Relaxed structures from a DFT study of Mg on Si's site next to interstitial H in Si3N4 (P63/m)

They can include metastable forms, forms that only their symmetry keeps from distorting, and reference structures, such as a clean host or a free molecule. Many lattices were held, and may come from another functional. Learned potentials proposed many of the starting structures, and made any amorphous part.

A supercell with the defect (1 H, 1 Mg, 48 N and 35 Si atoms, net moment 1 μB), relaxed in r2SCAN:
85
Lattice="3.8027 -6.5865 -5.8122 3.8027 6.5865 -5.8122 7.6055 0 5.8122" pbc="T T T"
N 9.965 -0.206 -9.492
N 6.576 2.17 -9.456
N 6.292 -1.946 -9.438
Si 5.39 -1.506 -8.02
Si 9.993 -1.099 -8.003
N 5.231 0.21 -7.997
Si 7.387 2.684 -8.004
N 9.964 -0.079 -6.716
Si 7.762 -2.7 -6.588
N 6.189 -1.983 -6.564
Si 9.807 1.562 -6.572
Si 5.207 1.146 -6.539
N 6.6 2.174 -6.537
N 5.173 -4.611 -5.101
Si 3.583 -3.925 -5.094
N 11.628 -2.366 -5.094
N 3.792 -2.211 -5.099
N 8.428 -2.092 -5.085
Si 5.374 -1.536 -5.087
Si 13.12 -1.507 -5.094
H 8.098 -1.116 -5.086
Mg 10.209 -1.054 -5.089
N 5.25 0.195 -5.082
N 12.785 0.196 -5.091
N 8.993 2.003 -5.081
Si 7.411 2.677 -5.079
N 4.843 4.375 -5.098
N 7.603 4.397 -5.058
Si 6.218 5.427 -5.099
Si 5.995 -5.069 -3.64
N 7.601 -4.401 -3.642
Si 7.757 -2.696 -3.58
N 6.193 -1.971 -3.615
N 2.43 -0.231 -3.609
Si 5.211 1.147 -3.627
Si 12.76 1.166 -3.633
Si 9.81 1.555 -3.594
N 3.82 2.176 -3.635
N 6.603 2.185 -3.614
N 11.409 2.23 -3.635
Si 4.049 3.886 -3.64
N 10.03 4.635 -3.622
N 9.984 -0.085 -3.453
N 11.401 -2.198 -2.276
N 5.183 -4.521 -2.22
Si 11.2 -3.924 -2.195
N 3.789 -2.191 -2.155
N 8.613 -2.18 -2.17
Si 5.375 -1.522 -2.16
Si 2.42 -1.163 -2.169
Si 10.005 -1.123 -2.177
N 5.218 0.205 -2.173
Si 7.399 2.699 -2.152
N 4.834 4.379 -2.183
Si 9.207 5.086 -2.17
N 8.994 2.063 -2.129
N 7.594 4.427 -2.102
Si 8.957 -5.417 -0.733
N 7.607 -4.353 -0.719
N 10.387 -4.414 -0.74
Si 7.814 -2.652 -0.71
N 6.225 -1.955 -0.714
N 2.384 -0.209 -0.731
N 10.028 -0.236 -0.694
Si 5.182 1.148 -0.723
Si 2.199 1.508 -0.729
Si 9.842 1.48 -0.734
N 3.798 2.182 -0.727
N 6.584 2.17 -0.71
N 11.425 2.175 -0.728
Si 11.649 3.884 -0.74
N 10.101 4.655 -0.746
N 8.613 -2.148 0.739
Si 5.391 -1.517 0.737
Si 10.025 -1.162 0.746
N 5.203 0.206 0.727
N 9.01 1.827 0.735
Si 7.462 2.544 0.728
Si 7.813 -2.658 2.182
Si 5.178 1.149 2.178
Si 9.847 1.478 2.189
N 6.589 2.161 2.166
N 8.638 -2.187 3.628
N 5.218 0.218 3.631
N 8.987 1.962 3.621

A supercell with the defect (1 H, 1 Mg, 48 N and 35 Si atoms, net moment 1 μB), relaxed in HSE06:
85
Lattice="3.8027 -6.5865 -5.8122 3.8027 6.5865 -5.8122 7.6055 0 5.8122" pbc="T T T"
N 9.97 -0.205 -9.492
N 6.575 2.171 -9.456
N 6.291 -1.951 -9.438
Si 5.387 -1.508 -8.021
Si 9.998 -1.099 -8.004
N 5.231 0.209 -7.996
Si 7.385 2.685 -8.005
N 9.967 -0.075 -6.719
Si 7.76 -2.7 -6.589
N 6.187 -1.985 -6.566
Si 9.808 1.566 -6.573
Si 5.207 1.144 -6.538
N 6.599 2.175 -6.538
N 5.172 -4.611 -5.099
Si 3.582 -3.924 -5.095
N 11.628 -2.369 -5.092
N 3.791 -2.211 -5.099
N 8.42 -2.089 -5.085
Si 5.372 -1.537 -5.088
Si 13.132 -1.504 -5.094
H 8.084 -1.118 -5.085
Mg 10.205 -1.048 -5.089
N 5.25 0.194 -5.082
N 12.789 0.196 -5.09
N 8.993 2.005 -5.08
Si 7.409 2.678 -5.08
N 4.842 4.378 -5.097
N 7.603 4.398 -5.06
Si 6.22 5.428 -5.1
Si 5.995 -5.069 -3.639
N 7.601 -4.402 -3.641
Si 7.756 -2.698 -3.578
N 6.193 -1.972 -3.616
N 2.429 -0.23 -3.609
Si 5.211 1.147 -3.626
Si 12.759 1.167 -3.631
Si 9.81 1.56 -3.593
N 3.822 2.176 -3.633
N 6.603 2.186 -3.615
N 11.409 2.232 -3.635
Si 4.052 3.886 -3.638
N 10.029 4.634 -3.623
N 9.985 -0.08 -3.451
N 11.401 -2.198 -2.29
N 5.183 -4.519 -2.219
Si 11.2 -3.921 -2.196
N 3.788 -2.191 -2.155
N 8.615 -2.18 -2.17
Si 5.374 -1.524 -2.161
Si 2.421 -1.162 -2.169
Si 10.008 -1.123 -2.178
N 5.218 0.203 -2.172
Si 7.398 2.703 -2.153
N 4.835 4.381 -2.181
Si 9.204 5.082 -2.17
N 8.992 2.063 -2.128
N 7.594 4.427 -2.09
Si 8.957 -5.416 -0.733
N 7.608 -4.352 -0.718
N 10.387 -4.412 -0.742
Si 7.816 -2.651 -0.71
N 6.226 -1.956 -0.715
N 2.385 -0.208 -0.732
N 10.028 -0.237 -0.696
Si 5.18 1.146 -0.723
Si 2.199 1.51 -0.728
Si 9.844 1.479 -0.737
N 3.798 2.182 -0.727
N 6.584 2.169 -0.711
N 11.426 2.174 -0.727
Si 11.651 3.882 -0.739
N 10.099 4.649 -0.746
N 8.614 -2.148 0.74
Si 5.39 -1.52 0.736
Si 10.026 -1.161 0.745
N 5.205 0.205 0.728
N 9.014 1.827 0.734
Si 7.461 2.528 0.727
Si 7.814 -2.657 2.183
Si 5.176 1.147 2.179
Si 9.849 1.479 2.191
N 6.589 2.159 2.165
N 8.638 -2.185 3.629
N 5.219 0.216 3.632
N 8.987 1.964 3.621

A supercell with the defect (1 H, 1 Mg, 48 N and 35 Si atoms, net moment 1 μB), relaxed in PBEsol:
85
Lattice="3.8027 -6.5865 -5.8122 3.8027 6.5865 -5.8122 7.6055 0 5.8122" pbc="T T T"
N 9.964 -0.189 -9.493
N 6.561 2.162 -9.456
N 6.305 -1.955 -9.438
Si 5.398 -1.525 -8.02
Si 9.997 -1.085 -8.007
Si 7.368 2.683 -8.005
N 9.95 -0.067 -6.713
Si 7.786 -2.7 -6.584
N 6.203 -1.995 -6.563
Si 9.797 1.579 -6.571
Si 5.195 1.13 -6.539
N 6.585 2.169 -6.538
N 5.166 -4.595 -5.1
Si 3.566 -3.926 -5.094
N 11.626 -2.369 -5.101
N 3.793 -2.212 -5.096
N 8.451 -2.077 -5.084
Si 5.385 -1.553 -5.087
Si 13.108 -1.535 -5.094
H 8.112 -1.091 -5.086
Mg 10.247 -1.038 -5.088
N 5.247 0.18 -5.083
N 12.77 0.177 -5.091
N 8.983 2.021 -5.08
Si 7.39 2.678 -5.079
N 4.86 4.372 -5.099
N 7.601 4.398 -5.056
Si 6.224 5.442 -5.101
Si 5.991 -5.05 -3.64
N 7.603 -4.4 -3.643
N 10.375 -4.425 -3.646
Si 7.782 -2.695 -3.583
N 6.208 -1.981 -3.615
N 2.44 -0.218 -3.607
Si 5.199 1.131 -3.627
Si 12.747 1.147 -3.635
Si 9.799 1.573 -3.594
N 3.819 2.174 -3.637
N 6.587 2.18 -3.614
N 11.407 2.229 -3.637
Si 4.064 3.883 -3.64
N 10.041 4.624 -3.623
N 9.979 -0.072 -3.454
N 11.4 -2.198 -2.258
N 5.177 -4.501 -2.22
Si 11.181 -3.923 -2.195
N 8.632 -2.181 -2.168
Si 5.384 -1.541 -2.16
Si 2.43 -1.149 -2.167
Si 10.016 -1.114 -2.175
N 5.212 0.188 -2.173
N 12.831 0.194 -2.185
Si 7.376 2.704 -2.15
N 4.854 4.375 -2.184
Si 9.214 5.069 -2.169
N 3.789 -2.193 -2.15
N 8.983 2.084 -2.128
N 7.591 4.432 -2.121
Si 8.946 -5.435 -0.731
N 7.606 -4.356 -0.716
N 10.372 -4.421 -0.739
Si 7.832 -2.655 -0.71
N 6.237 -1.967 -0.713
N 2.386 -0.193 -0.731
N 10.038 -0.223 -0.694
Si 5.174 1.133 -0.724
Si 2.194 1.528 -0.73
Si 9.832 1.493 -0.735
N 3.799 2.183 -0.725
N 6.566 2.169 -0.711
N 11.422 2.174 -0.729
Si 11.664 3.882 -0.741
N 10.115 4.649 -0.747
N 8.629 -2.146 0.739
Si 5.399 -1.533 0.737
Si 10.036 -1.147 0.748
N 5.197 0.19 0.727
N 8.995 1.825 0.734
Si 7.448 2.566 0.727
Si 7.831 -2.66 2.181
Si 5.171 1.136 2.178
Si 9.837 1.493 2.188
N 8.656 -2.187 3.627
N 5.211 0.202 3.631
N 8.977 1.976 3.62

A supercell with the defect (1 H, 1 Mg, 48 N and 35 Si atoms, net moment 1 μB), relaxed in RPBE:
85
Lattice="3.8027 -6.5865 -5.8122 3.8027 6.5865 -5.8122 7.6055 0 5.8122" pbc="T T T"
N 9.959 -0.191 -9.492
N 6.565 2.158 -9.457
N 6.308 -1.947 -9.437
Si 5.399 -1.521 -8.02
Si 9.993 -1.084 -8.005
Si 7.37 2.681 -8.005
N 9.939 -0.069 -6.711
Si 7.782 -2.698 -6.584
N 6.201 -1.992 -6.563
Si 9.796 1.577 -6.571
Si 5.197 1.132 -6.538
N 6.59 2.166 -6.537
N 5.165 -4.601 -5.101
Si 3.569 -3.928 -5.095
N 11.631 -2.373 -5.1
N 3.792 -2.213 -5.099
N 8.453 -2.074 -5.085
Si 5.383 -1.55 -5.087
Si 13.115 -1.53 -5.094
H 8.115 -1.096 -5.087
Mg 10.251 -1.036 -5.088
N 5.251 0.182 -5.082
N 12.766 0.179 -5.091
N 8.984 2.018 -5.08
Si 7.393 2.677 -5.079
N 4.858 4.374 -5.098
N 7.601 4.399 -5.054
Si 6.223 5.441 -5.1
Si 5.99 -5.052 -3.641
N 7.603 -4.399 -3.646
Si 7.778 -2.693 -3.584
N 6.207 -1.978 -3.616
N 2.438 -0.221 -3.607
Si 5.203 1.133 -3.627
Si 12.748 1.15 -3.635
Si 9.798 1.571 -3.593
N 3.818 2.174 -3.636
N 6.592 2.178 -3.613
N 11.406 2.229 -3.636
Si 4.064 3.884 -3.64
N 10.041 4.63 -3.622
N 9.968 -0.074 -3.456
N 11.4 -2.198 -2.269
N 5.178 -4.503 -2.221
Si 11.184 -3.925 -2.196
N 3.789 -2.193 -2.15
N 8.628 -2.18 -2.169
Si 5.383 -1.538 -2.16
Si 2.428 -1.152 -2.167
Si 10.011 -1.113 -2.177
N 5.217 0.19 -2.173
N 12.834 0.197 -2.184
N 4.851 4.376 -2.183
Si 9.214 5.073 -2.168
N 8.984 2.082 -2.127
Si 7.379 2.703 -2.15
N 7.59 4.433 -2.111
Si 8.947 -5.432 -0.732
N 7.605 -4.356 -0.717
N 10.376 -4.425 -0.74
Si 7.828 -2.654 -0.71
N 6.237 -1.961 -0.713
N 2.382 -0.196 -0.731
N 10.035 -0.226 -0.695
Si 5.175 1.135 -0.724
Si 2.193 1.524 -0.73
Si 9.833 1.49 -0.736
N 3.799 2.183 -0.725
N 6.569 2.167 -0.711
N 11.422 2.174 -0.727
Si 11.663 3.883 -0.74
N 10.119 4.658 -0.747
N 8.624 -2.143 0.739
Si 5.399 -1.53 0.738
Si 10.034 -1.15 0.747
N 5.201 0.193 0.727
N 8.994 1.815 0.734
Si 7.451 2.556 0.727
Si 7.828 -2.659 2.182
Si 5.172 1.138 2.177
Si 9.838 1.488 2.188
N 6.575 2.159 2.166
N 8.652 -2.186 3.627
N 5.213 0.206 3.631
N 8.976 1.971 3.619
